Relaxed structures: amorphous Fe62P20B18

A learned potential made each cell by melting and quenching, and DFT then relaxed it at 0 K.

A cell of the glass, with its volume free (18 B, 62 Fe and 20 P atoms), relaxed in r2SCAN:
100
Lattice="10.2542 0 0 0 10.2542 0 0 0 10.2542" pbc="T T T"
Fe 6.374 0.751 0.032
Fe 9.899 3.093 0.198
Fe 3.284 4.311 0.199
Fe 9.132 7.642 0.343
B 6.665 2.779 0.406
Fe 6.816 6.349 0.458
P 0.863 8.867 0.668
B 5.049 2.262 0.807
B 7.68 9.419 0.773
P 0.279 0.921 0.864
B 1.214 4.549 0.868
P 9.742 5.514 0.928
Fe 1.628 6.639 0.95
Fe 4.248 6.591 0.872
Fe 5.371 8.886 0.854
Fe 1.853 2.599 1.143
Fe 5.399 4.283 1.232
Fe 8.371 1.259 1.337
Fe 8.013 4.008 1.329
Fe 2.454 0.168 1.52
B 4.851 0.722 1.831
Fe 6.427 2.214 2.396
P 8.176 8.336 2.353
Fe 3.928 2.701 2.485
Fe 2.576 4.896 2.522
P 6.676 5.354 2.617
Fe 0.141 7.858 2.576
Fe 10.236 4.02 2.69
Fe 6.648 9.958 2.68
B 8.69 2.706 2.814
Fe 8.685 6.159 2.804
Fe 3.95 9.041 2.864
P 3.894 6.652 3.031
Fe 6.08 7.442 3.01
Fe 0.054 1.347 3.321
B 0.463 5.962 3.412
P 1.709 3.001 3.597
P 1.359 9.457 3.558
Fe 2.582 1.025 3.694
Fe 5.022 4.889 3.91
Fe 2.008 7.243 3.951
Fe 4.919 0.839 4.143
Fe 7.819 1.433 4.09
Fe 7.737 4.041 4.061
Fe 9.288 9.474 4.119
B 9.579 5.01 4.474
P 5.85 2.766 4.58
P 5.539 9.058 4.726
Fe 3.532 3.209 4.862
Fe 1.398 4.803 4.88
Fe 9.962 6.952 5.121
Fe 9.76 2.952 5.221
Fe 6.689 6.18 5.184
Fe 4.379 7.216 5.156
B 1.018 8.593 5.333
Fe 3.126 9.279 5.348
B 9.24 0.877 5.37
P 7.996 8.06 5.426
Fe 0.994 0.474 5.669
P 3.508 5.238 5.761
Fe 7.313 10.152 5.814
P 3.294 1.26 5.889
P 8.003 4.609 6.3
Fe 7.351 2.392 6.411
Fe 5.455 4.008 6.424
Fe 1.743 6.901 6.478
Fe 1.563 2.712 6.826
Fe 10.183 4.996 6.813
Fe 9.669 8.932 6.78
B 5.025 6.343 6.893
Fe 6.125 8.157 6.916
B 1.691 9.007 6.916
B 1.953 4.806 6.953
Fe 8.331 6.683 7.066
Fe 9.358 1.242 7.279
Fe 3.533 8.049 7.518
B 10.203 6.834 7.581
Fe 2.908 0.27 7.896
P 7.407 0.63 8.039
Fe 3.78 5.14 8.024
Fe 6.506 5.355 8.043
P 0.734 0.13 8.116
P 9.835 3.213 8.07
B 9.11 7.838 8.563
P 2.979 2.534 8.819
Fe 0.984 8.159 8.76
P 4.839 9.517 8.818
Fe 1.402 4.188 8.912
B 7.569 6.968 8.873
Fe 7.839 2.677 8.992
Fe 5.214 7.18 9
Fe 5.205 3.134 9.09
Fe 8.778 5.184 9.134
Fe 7.087 8.897 9.12
P 2.654 6.595 9.182
Fe 9.218 10.005 9.562
B 5.197 5.159 9.684
B 6.815 4.335 9.851
Fe 3.871 0.927 10.12
Fe 3.089 8.68 10.126

A cell of the glass, with its volume free (18 B, 62 Fe and 20 P atoms), relaxed in r2SCAN:
100
Lattice="10.2512 0 0 0 10.2512 0 0 0 10.2512" pbc="T T T"
Fe 2.437 10.028 0.132
B 7.09 10.003 0.132
Fe 0.265 3.121 0.233
P 3.659 7.925 0.31
B 0.186 9.811 0.491
Fe 6.812 4.494 0.744
P 0.879 6.129 0.712
Fe 7.434 7.607 0.702
Fe 3.903 1.645 1.093
B 2.272 2.913 1.081
Fe 9.142 5.183 1.12
B 4.028 5.883 1.262
Fe 9.856 7.891 1.425
P 5.514 2.977 1.644
Fe 2.374 4.851 1.604
B 6.328 9.205 1.569
P 10.131 1.339 1.675
Fe 6.302 0.932 1.758
Fe 8.142 2.694 1.836
Fe 8.435 9.845 1.809
B 5.656 5.645 1.976
Fe 5.241 7.571 2.032
Fe 3.992 9.631 2.104
Fe 2.583 7.417 2.326
Fe 1.028 9.836 2.39
Fe 0.188 3.48 2.586
Fe 7.574 6.298 2.72
P 2.622 1.143 2.816
B 7.24 8.275 2.85
B 8.492 4.51 3.026
Fe 6.355 4.193 3.29
P 0.586 7.768 3.443
P 1.79 5.482 3.536
Fe 4.063 5.671 3.472
Fe 4.798 1.738 3.613
Fe 5.803 9.636 3.726
Fe 9.366 1.041 3.764
Fe 2.632 3.207 3.824
B 4.177 8.018 3.756
P 7.055 1.637 3.939
Fe 9.948 5.548 4.092
Fe 2.574 9.332 4.164
P 8.085 9.572 4.198
B 4.572 3.733 4.298
Fe 8.609 3.145 4.498
Fe 5.988 7.109 4.508
P 0.577 3.037 4.802
Fe 8.667 7.515 4.75
B 5.45 5.108 4.995
P 0.512 10.14 4.979
Fe 7.569 5.277 5.111
Fe 3.19 6.959 5.445
B 4.018 2.43 5.462
Fe 6.115 3.132 5.615
Fe 0.745 8.04 5.596
P 3.244 0.606 5.731
Fe 1.706 4.976 5.722
Fe 4.492 8.872 5.726
Fe 5.514 0.82 6.085
Fe 3.937 4.374 6.169
Fe 7.063 9.018 6.178
Fe 9.884 1.6 6.287
P 9.954 5.971 6.279
B 7.38 7.042 6.36
Fe 2.001 2.352 6.528
P 8.209 3.427 6.663
Fe 5.442 6.244 6.89
B 3.218 5.913 7.321
Fe 8.137 5.505 7.424
Fe 9.253 7.831 7.415
P 1.77 8.857 7.442
P 8.903 10.07 7.378
Fe 1.437 6.706 7.512
P 6.676 2.134 7.638
Fe 4.369 2.634 7.771
P 5.339 9.349 7.76
Fe 3.309 0.169 7.903
Fe 2.153 4.199 8.078
Fe 3.776 7.807 8.169
P 0.335 2.484 8.276
B 4.224 4.917 8.29
Fe 7.058 0.165 8.405
Fe 6.146 4.294 8.426
Fe 6.896 7.672 8.392
Fe 0.671 0.192 8.694
Fe 10.18 5.552 8.947
Fe 8.478 3.515 9.219
B 4.163 1.274 9.4
Fe 2.306 2.103 9.354
P 7.717 5.788 9.511
Fe 8.888 9.197 9.536
Fe 2.757 6.006 9.59
B 9.103 7.244 9.567
Fe 0.955 8.042 9.568
Fe 6.2 2.008 9.874
Fe 5.335 6.256 9.856
Fe 5.06 9.665 10.032
Fe 4.141 3.78 10.092
B 2.05 4.102 10.064
Fe 8.645 1.245 10.179

A cell of the glass, with its volume free (18 B, 62 Fe and 20 P atoms), relaxed in r2SCAN:
100
Lattice="10.2709 0 0 0 10.2709 0 0 0 10.2709" pbc="T T T"
Fe 0.203 2.806 0.014
B 2.747 8.191 0.014
Fe 3.679 9.954 0.021
Fe 5.801 4.952 0.107
Fe 0.793 5.124 0.226
Fe 2.616 2.186 0.272
Fe 7.342 2.202 0.622
Fe 3.322 4.562 0.628
P 9.443 0.878 0.723
Fe 8.429 4.383 0.716
P 1.109 7.343 0.662
Fe 6.234 8.809 0.764
Fe 4.21 6.932 0.997
Fe 9.263 6.689 1.225
B 2.603 0.565 1.548
B 1.601 3.856 1.687
Fe 6.788 6.558 1.747
B 10.163 4.351 1.849
B 8.098 8.414 1.846
Fe 5.042 2.986 1.855
B 6.692 4.385 1.951
B 5 5.103 1.964
Fe 10.166 8.906 1.988
Fe 2.268 8.838 2.155
Fe 8.157 0.24 2.295
Fe 0.743 1.024 2.264
P 6.181 1.055 2.271
Fe 4.262 0.306 2.589
Fe 1.177 6.089 2.585
Fe 2.782 2.35 2.715
P 4.498 8.412 2.706
Fe 7.427 2.787 3.023
Fe 3.25 4.783 3.092
Fe 8.528 4.918 3.106
Fe 6.624 8.818 3.247
P 9.482 2.107 3.45
Fe 0.823 3.767 3.611
Fe 8.768 7.33 3.588
B 0.921 9.843 3.745
Fe 5.774 4.796 3.813
P 6.664 6.756 4.071
Fe 3.27 7.259 4.267
Fe 0.947 7.894 4.292
Fe 9.05 9.569 4.285
P 3.388 1.032 4.541
Fe 5.589 1.62 4.524
P 10.014 5.839 4.639
B 7.028 10.03 4.816
Fe 1.052 1.408 4.859
Fe 4.879 9.486 4.878
Fe 8.094 1.449 5.135
P 6.991 3.477 5.098
Fe 9.376 3.58 5.244
P 4.043 5.206 5.155
Fe 1.823 5.582 5.406
B 0.401 9.729 5.46
Fe 2.491 9.465 5.622
Fe 7.751 5.657 5.658
Fe 7.09 8.171 5.741
P 1.377 3.478 5.923
B 2.217 7.508 6.12
Fe 5.387 4.117 6.546
Fe 0.264 8.002 6.627
Fe 6.32 0.17 6.71
P 4.882 1.922 6.73
P 5.018 8.135 6.706
Fe 8.755 9.591 6.815
Fe 2.584 1.838 6.928
Fe 9.983 5.366 6.899
Fe 7.902 3.762 7.148
Fe 3.718 6.329 7.077
Fe 1.013 0.178 7.336
P 8.245 1.564 7.347
P 8.408 7.133 7.315
B 1.588 6.45 7.399
Fe 10.267 2.63 7.516
Fe 4.018 10.119 7.537
Fe 6.162 6.116 7.785
Fe 1.661 4.298 8.249
Fe 2.139 8.522 8.2
P 3.922 4.43 8.36
Fe 6.813 8.467 8.426
Fe 6.345 1.926 8.488
B 0.051 9.02 8.523
B 7.579 0.134 8.588
B 2.616 0.648 8.794
B 1.335 1.782 8.805
P 9.525 4.355 8.849
Fe 9.565 0.67 8.883
Fe 0.013 6.831 8.851
Fe 4.46 8.085 8.927
P 7.161 3.867 9.157
P 5.668 0.012 9.307
B 4.524 6.078 9.274
Fe 2.518 6.372 9.303
Fe 7.866 6.479 9.58
P 4.82 2.805 9.879
B 5.917 6.967 9.935
Fe 8.771 8.929 10.038
Fe 1.213 10.117 10.197

A cell of the glass, with its volume free (18 B, 62 Fe and 20 P atoms), relaxed in r2SCAN:
100
Lattice="10.2424 0 0 0 10.2424 0 0 0 10.2424" pbc="T T T"
Fe 2.929 3.36 0.075
P 6.79 2.506 0.501
P 8.264 5.75 0.541
Fe 8.774 8.056 0.462
P 1.564 1.588 0.565
Fe 2.284 5.702 0.621
P 0.994 7.805 0.583
P 4.582 5.047 0.731
Fe 4.764 1.058 0.774
Fe 9.396 1.959 0.775
B 4.398 9.221 0.812
Fe 0.664 3.797 1.183
Fe 2.379 9.672 1.159
Fe 6.373 8.957 1.291
Fe 4.54 7.289 1.551
P 8.817 10.15 1.585
Fe 8.235 3.926 1.922
Fe 5.373 3.319 2.004
Fe 6.444 5.768 2.164
Fe 7.409 1.569 2.367
Fe 10.212 6.322 2.378
Fe 0.106 8.843 2.437
Fe 2.349 7.387 2.465
P 8.119 7.448 2.477
Fe 0.971 0.925 2.639
B 1.711 4.979 2.597
P 3.876 1.818 2.837
B 9.506 2.378 2.775
Fe 3.737 5.273 2.83
Fe 4.162 9.484 2.929
B 1.966 9.348 3.308
P 6.43 10.097 3.348
B 4.308 7.252 3.607
Fe 6.329 7.891 3.601
Fe 2.083 3.011 3.67
Fe 10.191 4.21 3.703
P 6.565 3.853 3.76
Fe 8.807 0.365 3.87
B 0.919 7.789 4.048
Fe 8.121 5.566 4.056
B 0.114 1.966 4.215
Fe 5.69 1.721 4.311
Fe 1.773 5.832 4.432
Fe 4.349 3.748 4.484
Fe 9.024 8.12 4.525
Fe 8.341 2.736 4.572
Fe 5.677 5.802 4.603
B 10.1 6.384 4.559
Fe 2.938 0.518 4.688
B 3.732 6.144 4.819
Fe 2.868 8.15 4.77
Fe 0.657 9.854 4.9
P 4.626 9.2 5.528
Fe 6.895 9.493 5.466
B 9.632 1.282 5.613
B 0.353 5.06 5.584
P 7.14 7.169 5.696
P 2.962 2.49 5.8
B 9.057 4.228 5.835
B 8.897 9.942 5.858
Fe 0.718 2.979 5.986
P 6.767 1.71 6.238
B 2.738 6.58 6.163
Fe 9.01 6.198 6.271
Fe 0.886 7.643 6.257
B 1.86 5.071 6.46
Fe 4.303 5.291 6.717
P 1.973 9.849 6.721
Fe 4.876 2.933 6.823
Fe 4.216 0.574 6.974
Fe 8.717 2.582 7.052
Fe 8.803 8.395 7.229
B 8.173 4.608 7.315
Fe 3.397 8.311 7.334
Fe 10.219 0.348 7.404
Fe 5.917 8.211 7.361
Fe 7.524 0.145 7.643
Fe 0.123 4.711 7.649
Fe 2.6 3.607 7.831
P 6.296 4.515 7.869
B 10.114 6.789 7.897
Fe 2.174 6.099 8.251
P 4.466 6.72 8.439
Fe 6.54 2.313 8.504
Fe 8.118 6.322 8.549
Fe 0.987 8.394 8.608
P 4.188 1.981 8.831
Fe 0.717 2.41 8.784
Fe 2.4 0.377 8.878
P 8.909 1.413 8.909
P 7.305 8.687 9.113
Fe 5.06 9.752 9.146
Fe 8.925 3.85 9.417
B 1.292 4.429 9.412
Fe 0.051 6.06 9.821
Fe 3.205 7.973 9.872
Fe 6.084 6.927 9.98
Fe 6.571 4.536 10.074
Fe 0.15 10.105 10.091
Fe 7.411 0.41 10.202
